Relaxed point defects in TiSn2O6 (Pbcn)

Each is one defect in a periodic cell, named by the atoms that it adds and removes. Nearby atoms may have rearranged, and its site needn't be the most stable one. Unless it was free, the lattice is the bulk crystal's, which may come from another functional.

One interstitial H atom (HO96Sn32Ti16, charge +1), loosely relaxed in r2SCAN:
145
Lattice="0 -11.3308 0 0 -5.6654 10.2435 -14.0103 0 0" pbc="T T T"
O -10.407 -6.214 0.333
O -10.586 -3.4 0.349
O -1.052 -0.661 0.349
O -10.423 -0.562 0.347
O -10.658 -9.091 0.414
O -5.985 -9.114 0.373
O -1.001 -6.291 0.378
O -5.982 -3.447 0.375
O -1.226 -9.218 0.499
O -5.778 -6.359 0.507
O -1.231 -3.53 0.504
O -5.773 -0.687 0.507
Ti -0.104 -10.603 1.195
Sn -9.298 -10.361 1.244
Sn -11.685 -7.471 1.229
Sn -9.286 -4.688 1.238
Sn -11.697 -1.863 1.235
Sn -4.699 -10.36 1.322
Ti -7.005 -7.606 1.281
Sn -2.287 -7.54 1.323
Ti -14.002 -4.762 1.274
Sn -4.71 -4.714 1.319
Ti -6.998 -1.931 1.281
Sn -2.337 -1.906 1.329
O -8.23 -12.012 2.059
O -12.947 -9.078 2.144
O -8.229 -6.354 2.055
O -12.785 -3.513 2.06
O -12.986 -11.934 2.173
O -3.579 -11.903 2.214
O -8.024 -9.108 2.192
O -3.402 -9.068 2.217
O -12.98 -6.263 2.203
O -3.565 -6.243 2.219
O -8.014 -3.443 2.191
O -3.432 -3.42 2.225
H -13.788 -8.592 2.507
O -10.446 -10.755 2.902
O -1.022 -10.737 2.913
O -10.605 -7.928 2.906
O -5.982 -7.885 2.93
O -10.424 -5.097 2.899
O -1.017 -5.06 2.945
O -10.578 -2.254 2.905
O -5.985 -2.214 2.934
O -1.083 -7.889 3.01
O -5.773 -10.637 3.065
O -5.777 -4.981 3.066
O -1.218 -2.152 3.058
Sn -9.295 -12.292 3.804
Ti 0 -12.239 3.85
Sn -11.679 -9.461 3.839
Ti -6.996 -9.389 3.841
Sn -9.297 -6.629 3.799
Sn -11.684 -3.783 3.796
Ti -7 -3.728 3.841
Sn -4.706 -12.295 3.883
Sn -2.289 -9.483 3.883
Sn -4.704 -6.634 3.88
Ti -13.971 -6.472 3.898
Sn -2.304 -3.805 3.889
O -12.773 -13.468 4.619
O -8.228 -10.637 4.611
O -12.768 -7.793 4.624
O -8.229 -4.971 4.616
O -12.995 -10.703 4.739
O -8.016 -7.877 4.749
O -3.375 -7.913 4.737
O -3.411 -13.591 4.77
O -8.017 -13.547 4.751
O -3.579 -10.765 4.778
O -3.578 -5.102 4.779
O -12.976 -5.028 4.759
O -10.422 -11.887 5.468
O -1.007 -11.947 5.488
O -10.561 -9.056 5.484
O -5.98 -9.11 5.489
O -1.011 -6.271 5.498
O -10.421 -6.223 5.466
O -10.586 -3.393 5.478
O -5.982 -3.45 5.493
O -5.775 -12.021 5.63
O -1.214 -9.187 5.623
O -5.768 -6.359 5.628
O -1.214 -3.514 5.628
Ti -6.999 -13.276 6.398
Sn -11.694 -13.187 6.371
Sn -2.304 -13.183 6.442
Ti -14 -10.427 6.405
Sn -9.282 -10.364 6.366
Sn -4.709 -10.366 6.444
Ti -7.003 -7.599 6.403
Sn -11.682 -7.529 6.366
Sn -2.303 -7.534 6.434
Sn -9.298 -4.693 6.366
Sn -4.703 -4.702 6.443
Ti -0.01 -4.729 6.429
O -12.784 -14.844 7.193
O -8.218 -12.018 7.173
O -12.772 -9.184 7.177
O -8.227 -6.349 7.178
O -8.018 -14.776 7.313
O -3.416 -14.729 7.326
O -12.988 -11.944 7.312
O -3.577 -11.891 7.342
O -8.011 -9.108 7.31
O -3.417 -9.066 7.324
O -12.985 -6.284 7.301
O -3.57 -6.231 7.338
O -10.584 -13.593 8.049
O -10.417 -10.766 8.023
O -10.582 -7.924 8.041
O -10.431 -5.093 8.034
O -5.986 -13.548 8.059
O -1.007 -10.714 8.055
O -5.982 -7.879 8.053
O -1.006 -5.046 8.055
O -1.218 -13.475 8.182
O -5.775 -10.639 8.192
O -1.213 -7.821 8.17
O -5.776 -4.975 8.189
Sn -11.707 -15.126 8.94
Sn -9.282 -12.29 8.915
Sn -11.693 -9.474 8.921
Ti -13.978 -6.599 8.896
Sn -9.294 -6.625 8.927
Ti -6.998 -15.057 8.963
Sn -2.309 -15.126 8.995
Sn -4.703 -12.301 9.006
Ti -0.001 -12.23 8.962
Sn -2.305 -9.476 8.995
Ti -6.993 -9.385 8.966
Sn -4.703 -6.63 9.002
O -8.236 -16.296 9.74
O -8.219 -10.637 9.735
O -12.785 -7.81 9.733
O -12.784 -13.47 9.754
O -12.999 -16.396 9.874
O -3.578 -16.43 9.896
O -8.028 -13.553 9.878
O -3.413 -13.596 9.898
O -3.579 -10.77 9.899
O -12.986 -10.711 9.878
O -8.015 -7.876 9.875
O -3.421 -7.939 9.884

One interstitial H atom (HO96Sn32Ti16, charge -1), loosely relaxed in r2SCAN:
145
Lattice="0 -11.3308 0 0 -5.6654 10.2435 -14.0103 0 0" pbc="T T T"
O -10.602 -9.072 0.345
O -10.445 -6.231 0.331
O -10.606 -3.397 0.347
O -10.433 -0.565 0.343
O -5.995 -9.112 0.357
O -1.005 -6.299 0.376
O -5.985 -3.418 0.437
O -1.017 -0.623 0.37
O -1.225 -9.193 0.507
O -1.218 -3.527 0.499
O -5.777 -0.686 0.505
O -5.754 -6.384 0.557
Sn -9.305 -10.362 1.237
Sn -11.717 -7.532 1.227
Sn -9.316 -4.691 1.232
Sn -11.713 -1.86 1.237
Sn -4.717 -10.356 1.309
Ti -0.002 -10.438 1.279
Ti -7.032 -7.587 1.261
Sn -2.301 -7.532 1.337
Ti -14.008 -4.774 1.279
Sn -4.703 -4.711 1.329
Ti -7.011 -1.933 1.289
Sn -2.295 -1.881 1.313
O -8.258 -6.341 2.042
O -8.235 -12.003 2.062
O -12.793 -9.193 2.054
O -12.795 -3.518 2.053
O -12.998 -11.947 2.189
O -3.567 -11.898 2.196
O -8.043 -9.084 2.155
O -3.421 -9.074 2.218
O -12.997 -6.286 2.186
O -3.573 -6.24 2.245
O -8.049 -3.44 2.189
O -3.416 -3.404 2.217
O -10.425 -10.757 2.911
O -1.022 -10.719 2.938
O -10.61 -7.928 2.898
O -5.999 -7.849 2.866
O -10.46 -5.092 2.889
O -1.016 -5.055 2.929
O -10.6 -2.251 2.911
O -5.999 -2.235 2.926
O -5.781 -10.643 3.049
O -1.212 -7.824 3.068
O -5.783 -4.984 3.066
O -1.215 -2.151 3.06
Sn -9.29 -12.293 3.802
Sn -4.693 -12.313 3.84
Ti -0.009 -12.23 3.84
Sn -11.713 -9.467 3.8
Ti -6.995 -9.339 3.811
Sn -9.338 -6.619 3.783
Ti -0.002 -6.57 3.842
Sn -11.717 -3.789 3.8
Ti -7.014 -3.741 3.838
Sn -2.315 -9.48 3.894
Sn -4.729 -6.652 3.899
Sn -2.298 -3.812 3.887
O -12.791 -13.471 4.621
O -8.192 -10.636 4.614
O -12.79 -7.814 4.618
O -8.265 -4.991 4.593
O -8.064 -13.59 4.742
O -8.096 -7.877 4.732
O -13.004 -5.041 4.744
O -3.401 -13.603 4.755
O -3.613 -10.767 4.788
O -12.997 -10.717 4.751
O -3.387 -7.911 4.764
O -3.58 -5.102 4.779
O -5.906 -8.817 5.244
O -5.756 -12.283 5.534
O -10.418 -11.894 5.465
O -1.027 -11.95 5.492
O -10.598 -9.077 5.473
O -1.011 -6.287 5.496
O -10.461 -6.226 5.457
O -6.035 -3.535 5.49
O -10.603 -3.408 5.474
O -1.222 -9.194 5.628
O -5.791 -6.298 5.631
O -1.228 -3.52 5.637
Sn -9.274 -10.36 6.35
Ti -6.998 -13.309 6.378
Sn -11.703 -13.191 6.359
Sn -2.334 -13.18 6.443
Ti 0 -10.441 6.4
Ti -7.007 -7.61 6.35
Sn -11.71 -7.536 6.363
Sn -2.297 -7.536 6.447
Ti -0.002 -4.764 6.396
Sn -9.308 -4.713 6.352
Sn -4.706 -4.707 6.447
H -6.429 -10.463 6.527
Sn -4.763 -10.329 6.451
O -12.792 -14.851 7.176
O -8.216 -12.027 7.168
O -12.793 -9.188 7.18
O -8.247 -6.357 7.162
O -8.037 -14.812 7.317
O -3.43 -14.731 7.339
O -12.996 -11.951 7.307
O -3.626 -11.892 7.346
O -7.957 -9.129 7.271
O -3.416 -9.083 7.328
O -12.997 -6.288 7.31
O -3.577 -6.24 7.34
O -10.595 -13.589 8.03
O -10.425 -10.756 8.009
O -10.583 -7.934 8.028
O -5.974 -7.899 8.033
O -10.441 -5.105 8.024
O -5.988 -13.563 8.057
O -1.019 -10.724 8.053
O -1.017 -5.053 8.054
O -1.241 -13.469 8.184
O -1.226 -7.819 8.191
O -5.777 -4.984 8.197
O -5.749 -10.644 8.555
Sn -11.711 -15.134 8.915
Sn -9.298 -12.283 8.907
Sn -11.708 -9.47 8.917
Sn -9.296 -6.628 8.918
Ti -7.009 -15.059 8.95
Sn -2.298 -15.14 9.003
Sn -4.702 -12.332 9.039
Ti -0.007 -12.233 8.961
Sn -2.312 -9.486 9.004
Ti -6.969 -9.398 9.01
Sn -4.717 -6.643 9
Ti -0.002 -6.568 8.958
O -8.239 -16.307 9.737
O -12.796 -13.484 9.73
O -8.266 -10.628 9.741
O -12.786 -7.809 9.733
O -8.032 -13.543 9.846
O -12.999 -16.381 9.87
O -3.582 -16.437 9.893
O -3.415 -13.621 9.913
O -12.997 -10.717 9.865
O -8.028 -7.863 9.892
O -3.424 -7.944 9.891
O -3.518 -10.807 9.952

One interstitial H atom (HO96Sn32Ti16, charge +1), loosely relaxed in HSE06:
145
Lattice="0 -11.3308 0 0 -5.6654 10.2435 -14.0103 0 0" pbc="T T T"
O -10.39 -6.219 0.34
O -10.669 -9.094 0.419
O -5.99 -9.12 0.375
O -1.001 -6.295 0.377
O -5.985 -3.451 0.379
O -10.597 -3.407 0.357
O -1.054 -0.666 0.351
O -10.414 -0.57 0.356
O -1.235 -9.23 0.495
O -5.776 -6.368 0.506
O -1.234 -3.541 0.503
O -5.772 -0.695 0.505
Ti -0.116 -10.616 1.183
Sn -9.301 -10.361 1.247
Sn -11.68 -7.464 1.228
Sn -9.281 -4.685 1.238
Sn -11.7 -1.865 1.237
Sn -4.702 -10.365 1.32
Ti -7.008 -7.606 1.282
Sn -2.285 -7.544 1.322
Ti -13.998 -4.763 1.272
Sn -4.714 -4.719 1.319
Ti -6.999 -1.928 1.282
Sn -2.336 -1.914 1.332
O -8.234 -12.02 2.061
O -12.942 -9.086 2.147
O -8.231 -6.361 2.057
O -12.783 -3.522 2.06
O -13 -11.943 2.165
O -3.594 -11.919 2.205
O -8.02 -9.114 2.192
O -3.393 -9.083 2.208
O -12.981 -6.267 2.198
O -3.578 -6.257 2.211
O -8.007 -3.446 2.192
O -3.42 -3.436 2.218
H -13.753 -8.602 2.504
O -10.438 -10.74 2.911
O -1.021 -10.734 2.913
O -10.614 -7.913 2.914
O -5.988 -7.879 2.931
O -10.409 -5.081 2.907
O -1.009 -5.054 2.946
O -10.594 -2.241 2.915
O -5.989 -2.208 2.936
O -1.095 -7.88 3.008
O -5.771 -10.629 3.063
O -5.774 -4.974 3.067
O -1.222 -2.144 3.059
Sn -9.297 -12.289 3.805
Sn -11.676 -9.455 3.844
Ti -6.993 -9.389 3.842
Sn -9.295 -6.621 3.802
Sn -11.691 -3.78 3.798
Ti -6.997 -3.728 3.844
Sn -4.707 -12.293 3.883
Ti -0.002 -12.238 3.851
Sn -2.286 -9.48 3.879
Sn -4.703 -6.634 3.878
Ti -13.971 -6.477 3.896
Sn -2.3 -3.805 3.888
O -12.776 -13.459 4.62
O -8.228 -10.63 4.609
O -12.761 -7.784 4.629
O -8.229 -4.96 4.62
O -12.996 -10.695 4.737
O -8.012 -7.871 4.747
O -3.366 -7.907 4.734
O -3.4 -13.583 4.763
O -8.011 -13.539 4.751
O -3.59 -10.754 4.769
O -3.59 -5.092 4.771
O -12.985 -5.025 4.757
O -1.003 -11.953 5.488
O -10.408 -11.897 5.476
O -10.569 -9.065 5.494
O -5.984 -9.116 5.49
O -1.005 -6.28 5.497
O -10.408 -6.232 5.475
O -5.984 -3.455 5.495
O -10.6 -3.404 5.484
O -5.771 -12.028 5.628
O -1.216 -9.198 5.622
O -5.766 -6.369 5.625
O -1.219 -3.522 5.628
Ti -6.996 -13.274 6.397
Sn -11.697 -13.188 6.37
Sn -2.303 -13.185 6.441
Ti -13.994 -10.426 6.404
Sn -9.275 -10.367 6.366
Sn -4.71 -10.368 6.442
Ti -7.006 -7.598 6.403
Sn -11.682 -7.528 6.369
Sn -2.301 -7.539 6.432
Sn -9.3 -4.692 6.369
Sn -4.705 -4.707 6.441
Ti -0.015 -4.727 6.431
O -12.786 -14.853 7.195
O -8.215 -12.026 7.174
O -12.768 -9.192 7.179
O -8.23 -6.357 7.181
O -8.01 -14.781 7.312
O -3.406 -14.743 7.318
O -12.992 -11.95 7.31
O -3.592 -11.907 7.333
O -8.002 -9.115 7.311
O -3.404 -9.081 7.318
O -12.99 -6.289 7.303
O -3.585 -6.248 7.328
O -10.397 -10.75 8.031
O -10.595 -7.91 8.05
O -10.42 -5.076 8.045
O -10.598 -13.578 8.054
O -5.99 -13.543 8.06
O -1.003 -10.708 8.054
O -5.986 -7.872 8.054
O -1.007 -5.045 8.054
O -1.224 -13.466 8.181
O -5.77 -10.631 8.19
O -1.215 -7.813 8.169
O -5.774 -4.968 8.186
Sn -11.712 -15.119 8.942
Sn -9.278 -12.288 8.914
Sn -11.692 -9.472 8.922
Ti -13.975 -6.604 8.892
Sn -9.296 -6.62 8.93
Ti -6.996 -15.059 8.964
Sn -2.311 -15.125 8.994
Sn -4.706 -12.299 9.005
Ti -0.004 -12.23 8.961
Sn -2.303 -9.476 8.996
Ti -6.987 -9.386 8.968
Sn -4.704 -6.63 9.001
O -8.239 -16.285 9.743
O -8.215 -10.627 9.737
O -12.785 -7.804 9.733
O -12.781 -13.458 9.758
O -13.008 -16.391 9.87
O -3.593 -16.421 9.887
O -3.403 -13.584 9.891
O -8.022 -13.545 9.876
O -3.594 -10.759 9.892
O -12.99 -10.705 9.876
O -8.009 -7.869 9.875
O -3.408 -7.929 9.879

One interstitial H atom (HO96Sn32Ti16, atomic moments summing to 0.9 μB), loosely relaxed in HSE06:
145
Lattice="0 -11.3308 0 0 -5.6654 10.2435 -14.0103 0 0" pbc="T T T"
O -10.388 -6.226 0.345
O -1.078 -0.714 0.306
O -10.665 -9.095 0.415
O -5.994 -9.122 0.377
O -0.999 -6.297 0.379
O -5.99 -3.455 0.381
O -10.591 -3.412 0.356
O -10.402 -0.578 0.361
O -1.258 -9.197 0.465
O -5.779 -6.365 0.505
O -1.239 -3.558 0.505
O -5.782 -0.696 0.504
Ti -0.057 -10.573 1.18
Sn -9.304 -10.36 1.246
Sn -11.682 -7.473 1.235
Sn -9.288 -4.687 1.244
Sn -11.702 -1.869 1.239
Sn -4.699 -10.365 1.322
Ti -7.005 -7.603 1.281
Sn -2.283 -7.561 1.309
Ti -14.002 -4.767 1.269
Sn -4.7 -4.717 1.314
Ti -7 -1.929 1.282
Sn -2.329 -1.903 1.324
O -8.23 -12.019 2.063
O -8.229 -6.36 2.059
O -12.779 -3.53 2.057
O -12.98 -11.957 2.184
O -3.609 -11.924 2.203
O -12.913 -9.058 2.181
O -8.019 -9.113 2.19
O -3.398 -9.085 2.219
O -12.98 -6.268 2.197
O -3.576 -6.266 2.203
O -8.006 -3.449 2.192
O -3.418 -3.433 2.217
H -13.748 -8.597 2.533
O -10.428 -10.732 2.919
O -10.603 -7.911 2.919
O -5.988 -7.876 2.932
O -10.409 -5.075 2.914
O -1.012 -5.06 2.941
O -10.582 -2.243 2.909
O -5.991 -2.207 2.938
O -1.042 -10.768 3.007
O -1.099 -7.88 3.011
O -5.777 -10.629 3.064
O -5.771 -4.972 3.061
O -1.226 -2.161 3.056
Sn -9.298 -12.289 3.806
Ti -0.029 -12.205 3.823
Ti -6.995 -9.388 3.842
Sn -9.298 -6.618 3.805
Sn -11.701 -3.769 3.801
Ti -6.991 -3.729 3.839
Sn -4.704 -12.294 3.885
Sn -11.671 -9.451 3.86
Sn -2.285 -9.484 3.892
Sn -4.693 -6.635 3.875
Ti -13.976 -6.475 3.893
Sn -2.294 -3.802 3.888
O -12.768 -13.457 4.617
O -8.229 -10.626 4.613
O -12.761 -7.781 4.63
O -8.222 -4.961 4.618
O -8.01 -13.539 4.749
O -8.01 -7.869 4.747
O -3.364 -7.906 4.741
O -12.985 -5.028 4.749
O -3.402 -13.581 4.765
O -3.604 -10.752 4.773
O -12.977 -10.7 4.761
O -3.595 -5.087 4.765
O -0.992 -11.959 5.515
O -10.402 -11.897 5.479
O -10.565 -9.055 5.504
O -5.987 -9.118 5.491
O -1.02 -6.279 5.477
O -10.404 -6.236 5.479
O -5.986 -3.457 5.495
O -10.591 -3.402 5.479
O -5.778 -12.03 5.627
O -1.213 -9.2 5.633
O -5.766 -6.37 5.619
O -1.226 -3.533 5.629
Ti -6.999 -13.275 6.397
Sn -11.71 -13.187 6.356
Sn -2.297 -13.194 6.439
Ti -13.997 -10.436 6.407
Sn -9.28 -10.364 6.37
Sn -4.709 -10.37 6.444
Ti -7.002 -7.597 6.402
Sn -11.7 -7.518 6.378
Sn -2.29 -7.54 6.442
Ti -0.005 -4.752 6.443
Sn -9.296 -4.692 6.362
Sn -4.702 -4.708 6.44
O -12.785 -14.846 7.174
O -8.216 -12.026 7.176
O -12.763 -9.197 7.18
O -8.221 -6.359 7.18
O -8.009 -14.781 7.311
O -3.413 -14.742 7.321
O -12.983 -11.948 7.326
O -3.597 -11.914 7.327
O -8.002 -9.114 7.311
O -3.412 -9.083 7.316
O -13.015 -6.29 7.275
O -3.595 -6.253 7.324
O -10.597 -13.572 8.044
O -10.396 -10.743 8.038
O -10.595 -7.905 8.049
O -10.399 -5.071 8.035
O -1.031 -5.046 8.036
O -5.995 -13.54 8.061
O -1.001 -10.713 8.063
O -5.99 -7.873 8.056
O -1.225 -13.462 8.18
O -5.778 -10.631 8.189
O -1.221 -7.819 8.161
O -5.781 -4.968 8.183
Sn -11.705 -15.117 8.92
Sn -9.284 -12.286 8.915
Sn -11.7 -9.466 8.924
Sn -9.297 -6.618 8.926
Ti -6.994 -15.058 8.963
Sn -2.314 -15.124 8.996
Sn -4.704 -12.295 9.002
Ti -0.005 -12.233 8.964
Sn -2.297 -9.461 8.99
Ti -6.992 -9.385 8.97
Ti -13.99 -6.568 8.973
Sn -4.703 -6.633 9.002
O -8.236 -16.284 9.745
O -8.218 -10.627 9.741
O -12.777 -7.819 9.741
O -12.967 -16.415 9.76
O -12.775 -13.459 9.761
O -3.612 -16.417 9.882
O -3.423 -13.582 9.886
O -8.024 -13.543 9.876
O -3.595 -10.753 9.882
O -12.985 -10.712 9.878
O -8.01 -7.868 9.874
O -3.432 -7.943 9.884

One interstitial H atom (HO96Sn32Ti16, charge -1), loosely relaxed in HSE06:
145
Lattice="0 -11.3308 0 0 -5.6654 10.2435 -14.0103 0 0" pbc="T T T"
O -10.437 -6.245 0.334
O -10.421 -0.576 0.349
O -10.616 -9.081 0.353
O -6.001 -9.121 0.354
O -1.004 -6.301 0.378
O -10.622 -3.406 0.354
O -5.989 -3.422 0.445
O -1.014 -0.629 0.372
O -1.229 -9.199 0.506
O -1.215 -3.53 0.506
O -5.777 -0.693 0.503
O -5.752 -6.397 0.562
Sn -9.306 -10.364 1.236
Sn -11.72 -7.534 1.228
Sn -9.323 -4.696 1.232
Sn -11.714 -1.86 1.238
Sn -4.722 -10.361 1.309
Ti -0.004 -10.435 1.278
Ti -7.038 -7.59 1.259
Sn -2.303 -7.531 1.334
Ti -14.003 -4.772 1.279
Sn -4.705 -4.713 1.329
Ti -7.016 -1.936 1.286
Sn -2.294 -1.88 1.317
O -8.268 -6.351 2.042
O -8.24 -12.011 2.063
O -12.794 -9.201 2.057
O -12.794 -3.526 2.056
O -13.007 -11.953 2.19
O -3.583 -11.913 2.19
O -8.041 -9.092 2.153
O -3.411 -9.085 2.209
O -13.003 -6.292 2.186
O -3.589 -6.253 2.239
O -8.053 -3.448 2.183
O -3.403 -3.417 2.211
O -10.414 -10.743 2.919
O -1.021 -10.712 2.939
O -10.629 -7.916 2.907
O -6.012 -7.84 2.866
O -10.454 -5.081 2.898
O -1.01 -5.048 2.931
O -10.616 -2.238 2.918
O -6.008 -2.234 2.92
O -5.775 -10.636 3.048
O -1.217 -7.809 3.066
O -5.786 -4.977 3.063
O -1.217 -2.142 3.062
Sn -9.291 -12.288 3.801
Sn -4.699 -12.32 3.836
Ti -0.014 -12.229 3.843
Sn -11.713 -9.465 3.802
Ti -6.994 -9.336 3.814
Sn -9.343 -6.618 3.786
Ti -0.002 -6.569 3.842
Sn -11.719 -3.784 3.802
Ti -7.024 -3.743 3.833
Sn -2.312 -9.472 3.887
Sn -4.738 -6.651 3.896
Sn -2.298 -3.813 3.887
O -12.791 -13.459 4.623
O -8.187 -10.632 4.619
O -12.79 -7.806 4.621
O -8.276 -4.983 4.594
O -8.066 -13.584 4.734
O -3.383 -13.592 4.749
O -8.098 -7.866 4.731
O -13.007 -5.035 4.744
O -3.613 -10.763 4.771
O -13.004 -10.708 4.75
O -3.384 -7.906 4.764
O -3.593 -5.095 4.769
O -5.931 -8.82 5.237
O -5.761 -12.31 5.522
O -1.026 -11.954 5.498
O -10.406 -11.902 5.47
O -10.608 -9.087 5.481
O -1.007 -6.291 5.496
O -10.454 -6.234 5.468
O -6.048 -3.55 5.483
O -10.617 -3.415 5.482
O -1.23 -9.202 5.627
O -5.791 -6.304 5.626
O -1.226 -3.533 5.634
Sn -9.266 -10.363 6.35
Ti -7.007 -7.612 6.347
Ti -6.993 -13.307 6.364
Sn -11.702 -13.19 6.361
Sn -2.325 -13.19 6.444
Ti 0 -10.438 6.4
Sn -4.704 -10.327 6.444
Sn -11.709 -7.537 6.365
Sn -2.29 -7.532 6.447
Ti 0.001 -4.762 6.396
Sn -9.309 -4.714 6.356
Sn -4.711 -4.711 6.441
H -6.355 -10.481 6.535
O -12.79 -14.859 7.178
O -8.21 -12.026 7.167
O -12.791 -9.197 7.18
O -8.25 -6.363 7.161
O -8.03 -14.816 7.311
O -3.415 -14.747 7.327
O -13.003 -11.956 7.307
O -3.631 -11.908 7.343
O -7.94 -9.141 7.265
O -3.391 -9.086 7.332
O -13.003 -6.293 7.311
O -3.59 -6.253 7.332
O -10.607 -13.574 8.037
O -10.408 -10.74 8.015
O -10.594 -7.921 8.036
O -5.973 -7.895 8.032
O -10.428 -5.091 8.034
O -5.991 -13.559 8.055
O -1.016 -10.713 8.055
O -1.013 -5.045 8.054
O -1.244 -13.463 8.185
O -1.225 -7.808 8.192
O -5.774 -4.977 8.193
O -5.765 -10.646 8.576
Sn -11.71 -15.13 8.917
Ti -7.009 -15.059 8.946
Sn -9.293 -12.278 8.906
Sn -11.706 -9.466 8.916
Sn -9.291 -6.626 8.918
Sn -2.299 -15.14 9.002
Sn -4.708 -12.33 9.041
Ti -0.011 -12.231 8.962
Sn -2.302 -9.479 9.015
Ti -6.957 -9.409 9.011
Sn -4.719 -6.64 9
Ti 0 -6.565 8.961
O -8.241 -16.299 9.736
O -12.798 -13.474 9.731
O -8.269 -10.623 9.747
O -12.787 -7.8 9.735
O -8.029 -13.538 9.84
O -13.004 -16.372 9.87
O -3.595 -16.426 9.887
O -3.404 -13.607 9.903
O -3.529 -10.794 9.946
O -13.001 -10.708 9.863
O -8.022 -7.858 9.89
O -3.409 -7.93 9.887
